Relaxed point defects in Bi3ScO6 (R-3)

Each is one defect in a periodic cell, named by the atoms that it adds and removes. Nearby atoms may have rearranged, and its site needn't be the most stable one. Unless it was free, the lattice is the bulk crystal's, which may come from another functional.

One interstitial Cu atom (Bi18CuO36Sc6, charge +1), loosely relaxed in r2SCAN:
61
Lattice="5.1101 -8.8509 0 -5.1101 -8.8509 0 0 0 -10.6445" pbc="T T T"
Sc 0.03 -0.054 -10.626
O -1.28 -13.187 -9.958
O 1.746 -12.206 -10.018
O -0.595 -10.084 -9.98
O 3.372 -8.758 -9.424
O 0.827 -1.596 -9.398
O -4.075 -7.556 -9.333
Bi 0.932 -8.14 -9.245
Bi -2.384 -5.536 -9.25
Bi 1.574 -4.048 -9.236
Sc -0.047 -11.864 -8.887
Bi 3.256 -10.855 -8.632
Bi -2.424 -9.235 -8.582
Bi -0.771 -15.422 -8.474
O -1.016 -7.242 -8.417
O 1.65 -6.156 -8.427
O -0.678 -4.386 -8.419
O 0.443 -13.606 -7.75
O -1.724 -11.334 -7.724
O 1.25 -10.597 -7.715
Cu 0.393 -1.33 -7.531
Sc 0.001 -5.899 -7.066
O -0.46 -15.97 -6.404
O 3.903 -10.216 -6.448
O -3.308 -9.314 -6.402
O 0.649 -7.452 -5.764
O -1.65 -5.725 -5.774
O 1.035 -4.543 -5.837
Bi 0.852 -14.133 -5.67
Bi -2.371 -11.394 -5.667
Bi 1.556 -9.951 -5.651
Sc 0.006 -17.671 -5.186
O -0.584 -10.284 -4.868
Bi -1.548 -7.765 -4.916
Bi 2.429 -6.345 -4.935
Bi -0.813 -3.589 -4.949
O -0.984 -13.19 -4.826
O 1.706 -12.006 -4.826
O 3.332 -8.411 -4.165
O -3.844 -7.502 -4.151
O 0.49 -1.757 -4.165
Sc 0.024 -11.845 -3.526
O -1.241 -7.218 -2.867
O 1.82 -6.34 -2.864
O -0.451 -4.164 -2.893
O 0.686 -13.383 -2.239
O -1.634 -11.623 -2.228
O 1.037 -10.489 -2.238
Bi 2.706 -8.44 -2.094
Bi -3.521 -6.978 -2.081
Bi 0.856 -2.34 -2.116
Sc 0.024 -5.905 -1.77
Bi -1.568 -13.713 -1.402
Bi 2.436 -12.24 -1.437
Bi -0.831 -9.537 -1.418
O -0.631 -16.193 -1.287
O 4.122 -10.248 -1.278
O -3.404 -9.073 -1.289
O 0.543 -7.655 -0.636
O -1.728 -5.466 -0.638
O 1.294 -4.596 -0.645

One interstitial Cu atom (Bi18CuO36Sc6, charge +3), loosely relaxed in r2SCAN:
61
Lattice="5.1101 -8.8509 0 -5.1101 -8.8509 0 0 0 -10.6445" pbc="T T T"
O 1.793 -12.372 -9.972
O -0.438 -10.05 -10.002
O -1.254 -13.128 -9.941
O 0.846 -15.884 -9.618
Bi 0.962 -8.147 -9.308
Bi -2.518 -5.543 -9.305
Bi 1.447 -4.025 -9.242
O 0.65 -1.276 -9.022
Sc 0.067 -11.806 -8.89
O 3.764 -8.574 -8.893
Bi -2.273 -9.368 -8.62
Bi -0.885 -15.078 -8.525
Bi 3.447 -10.947 -8.502
O 1.547 -6.051 -8.49
O -0.868 -7.465 -8.358
O -0.658 -4.274 -8.334
O 1.327 -10.502 -7.797
Cu -4.955 -8.827 -7.766
O 0.592 -13.521 -7.693
O -1.59 -11.226 -7.708
Sc -0.097 -5.922 -7.075
O -3.517 -9.234 -6.651
O -0.282 -16.268 -6.639
O 3.804 -10.388 -6.387
O -1.847 -5.753 -5.887
O 0.985 -4.628 -5.756
Bi -2.386 -11.443 -5.67
Bi 1.606 -9.96 -5.704
O 0.594 -7.416 -5.736
Bi 0.958 -14.075 -5.632
Sc -0.014 -0.059 -5.079
Bi 2.348 -6.314 -4.966
O -1.117 -13.084 -4.896
O 1.612 -12.061 -4.89
Bi -1.605 -7.832 -4.944
Bi -0.798 -3.569 -4.916
O -0.742 -10.245 -4.797
O 3.278 -8.501 -4.216
O -3.852 -7.65 -4.123
O 0.507 -1.838 -4.137
Sc -0.062 -11.813 -3.538
O -1.31 -7.204 -2.918
O 1.744 -6.353 -2.921
O -0.524 -4.095 -2.81
O 0.99 -10.495 -2.269
O 0.609 -13.372 -2.247
O -1.7 -11.62 -2.194
Bi 2.608 -8.428 -2.157
Bi -3.52 -6.968 -2.082
Bi 0.816 -2.374 -2.019
Sc -0.046 -5.901 -1.783
Bi -1.548 -13.694 -1.385
Bi 2.408 -12.234 -1.44
Bi -0.852 -9.514 -1.444
O -0.775 -16.195 -1.32
O 4.087 -10.231 -1.078
O -3.4 -9.017 -1.097
O 0.453 -7.635 -0.674
O -1.859 -5.52 -0.707
O 1.173 -4.55 -0.633
Sc -0.014 -17.604 -0.003

One interstitial Cu atom (Bi18CuO36Sc6, charge -1), loosely relaxed in r2SCAN:
61
Lattice="5.1101 -8.8509 0 -5.1101 -8.8509 0 0 0 -10.6445" pbc="T T T"
Sc 0.002 -0.022 -10.57
O -0.563 -10.21 -10.158
O -1.258 -13.207 -9.923
O 1.801 -12.29 -9.93
Bi 0.93 -8.384 -9.498
O -4.076 -7.498 -9.287
O 0.622 -1.646 -9.265
Bi -2.478 -5.481 -9.232
O 3.56 -8.711 -9.13
Bi 1.597 -4.153 -9.133
Sc -0.021 -11.833 -8.872
O 1.678 -6.379 -8.715
Bi -0.863 -15.448 -8.504
Bi -2.644 -9.325 -8.536
O -0.866 -7.614 -8.54
O -0.585 -4.583 -8.463
Bi 3.636 -10.719 -8.222
O 0.595 -13.552 -7.809
O -1.767 -11.358 -7.738
O 1.161 -10.426 -7.715
Sc 0.125 -6.312 -7.258
Cu -0.549 -3.97 -6.503
O -0.515 -15.845 -6.396
O -3.295 -9.269 -6.449
O 1.339 -4.797 -6.4
O 3.745 -9.782 -6.299
O -1.723 -5.985 -6.227
O 0.671 -7.624 -5.813
Bi 0.976 -14.096 -5.749
Bi -2.583 -11.454 -5.722
Bi 1.304 -9.835 -5.668
Sc 0.072 -17.524 -5.266
Bi -1.658 -7.787 -4.982
Bi 2.564 -6.254 -4.977
O 1.466 -12.07 -4.942
O -0.782 -10.392 -4.903
O -1.094 -13.31 -4.803
Bi -1.281 -2.741 -4.492
O -3.757 -7.367 -4.239
O 0.715 -1.556 -4.071
O 3.637 -8.151 -4.012
Sc -0.093 -11.938 -3.556
O -1.371 -6.956 -2.963
O 1.819 -6.236 -2.86
O -0.395 -4.006 -2.792
O -1.754 -11.673 -2.267
O 0.934 -10.565 -2.28
O 0.729 -13.386 -2.246
Bi 2.722 -8.413 -2.123
Bi -3.433 -6.861 -2.092
Bi 0.913 -2.293 -2.018
Sc 0.007 -5.827 -1.822
Bi -0.897 -9.549 -1.523
Bi -1.648 -13.777 -1.351
Bi 2.4 -12.181 -1.379
O 4.101 -10.115 -1.262
O -3.394 -8.97 -1.162
O -0.872 -16.132 -1.005
O 0.366 -7.693 -0.822
O -1.88 -5.503 -0.699
O 1.298 -4.618 -0.6

One interstitial Cu atom (Bi18CuO36Sc6, atomic moments summing to 0.8 μB), loosely relaxed in r2SCAN:
61
Lattice="5.1101 -8.8509 0 -5.1101 -8.8509 0 0 0 -10.6445" pbc="T T T"
Sc -5.051 -8.812 -10.642
O -1.244 -13.144 -9.998
O 1.708 -12.202 -9.991
O -0.512 -9.991 -9.979
O 3.356 -8.571 -9.499
O -4.079 -7.364 -9.407
Bi 1.647 -4.013 -9.291
Bi 0.797 -8.143 -9.235
Bi -2.4 -5.486 -9.181
O 0.664 -1.447 -9.236
Sc -0.05 -11.786 -8.857
Bi 3.267 -10.596 -8.706
Bi -0.818 -15.323 -8.493
Bi -2.644 -9.271 -8.487
O -1.007 -7.132 -8.388
O 1.707 -6.014 -8.362
O -0.586 -4.286 -8.28
O -1.798 -11.285 -7.82
O 1.231 -10.433 -7.767
O 0.361 -13.515 -7.688
Cu 0.129 -2.696 -7.21
Sc 0.06 -5.89 -7.031
O 3.944 -10.106 -6.625
O -0.449 -15.967 -6.447
O -3.253 -9.23 -6.389
Bi -2.758 -11.402 -5.764
O 0.663 -7.533 -5.829
O -1.597 -5.697 -5.714
Bi 0.822 -14.168 -5.641
Bi 1.553 -9.889 -5.634
O 1.039 -4.703 -5.545
Sc -5.109 -8.849 -5.314
Bi -1.489 -7.869 -4.936
Bi 2.464 -6.333 -4.9
Bi -0.95 -3.712 -4.866
O 1.644 -12.03 -4.839
O -0.987 -13.353 -4.684
O -0.497 -10.105 -4.724
O 3.341 -8.559 -4.176
O -3.883 -7.528 -4.184
O 0.584 -1.754 -4.199
Sc -0.059 -11.799 -3.598
O -1.233 -7.25 -2.872
O 1.817 -6.389 -2.856
O -0.487 -4.177 -2.835
O 0.668 -13.353 -2.219
O -1.675 -11.619 -2.215
O 1.033 -10.519 -2.195
Bi 2.728 -8.478 -2.108
Bi -3.516 -6.976 -2.147
Bi 0.866 -2.32 -2.128
Sc 0.009 -5.923 -1.745
O -0.607 -16.186 -1.375
Bi -1.546 -13.712 -1.447
Bi 2.371 -12.226 -1.4
Bi -0.818 -9.508 -1.428
O -3.399 -9.058 -1.287
O 4.147 -10.206 -1.24
O 1.306 -4.625 -0.692
O 0.496 -7.662 -0.643
O -1.729 -5.487 -0.555

One interstitial Cu atom (Bi18CuO36Sc6, charge +2, atomic moments summing to 0.9 μB), loosely relaxed in r2SCAN:
61
Lattice="5.1101 -8.8509 0 -5.1101 -8.8509 0 0 0 -10.6445" pbc="T T T"
Sc -0.005 -17.619 -10.639
O -1.248 -13.132 -9.963
O 1.782 -12.349 -9.98
O -0.463 -10.067 -9.995
O 0.883 -15.944 -9.602
Bi 0.922 -8.149 -9.274
Bi -2.515 -5.54 -9.278
Bi 1.466 -4.024 -9.232
O 0.68 -1.329 -9.101
O 3.693 -8.584 -9
Sc 0.051 -11.82 -8.89
Bi -2.34 -9.384 -8.564
Bi -0.891 -15.143 -8.529
Bi 3.452 -10.904 -8.525
O 1.563 -6.06 -8.463
O -0.92 -7.394 -8.372
O -0.651 -4.272 -8.344
O 1.319 -10.526 -7.784
O 0.575 -13.536 -7.707
O -1.633 -11.279 -7.709
Cu -4.97 -8.84 -7.745
Sc -0.089 -5.91 -7.078
O -0.299 -16.173 -6.591
O -3.44 -9.268 -6.569
O 3.823 -10.338 -6.41
O -1.811 -5.742 -5.865
O 0.6 -7.419 -5.752
Bi -2.402 -11.429 -5.662
Bi 1.605 -9.959 -5.702
O 0.982 -4.619 -5.748
Bi 0.915 -14.108 -5.646
Sc 0.002 -0.029 -5.096
Bi 2.35 -6.317 -4.961
O -1.083 -13.111 -4.882
O 1.634 -12.039 -4.877
Bi -1.597 -7.815 -4.944
Bi -0.816 -3.571 -4.918
O -0.723 -10.255 -4.819
O 3.292 -8.486 -4.206
O -3.848 -7.609 -4.128
O 0.49 -1.815 -4.132
Sc -0.044 -11.814 -3.549
O -1.304 -7.202 -2.9
O 1.735 -6.357 -2.916
O -0.522 -4.108 -2.824
O 0.992 -10.49 -2.261
O 0.616 -13.365 -2.239
O -1.695 -11.617 -2.213
Bi 2.634 -8.432 -2.148
Bi -3.517 -6.968 -2.075
Bi 0.81 -2.357 -2.032
Sc -0.039 -5.906 -1.772
Bi -1.552 -13.688 -1.394
Bi 2.403 -12.241 -1.434
Bi -0.851 -9.519 -1.429
O -0.75 -16.189 -1.329
O -3.408 -9.028 -1.158
O 4.084 -10.219 -1.129
O 0.459 -7.64 -0.659
O -1.85 -5.511 -0.685
O 1.186 -4.561 -0.628
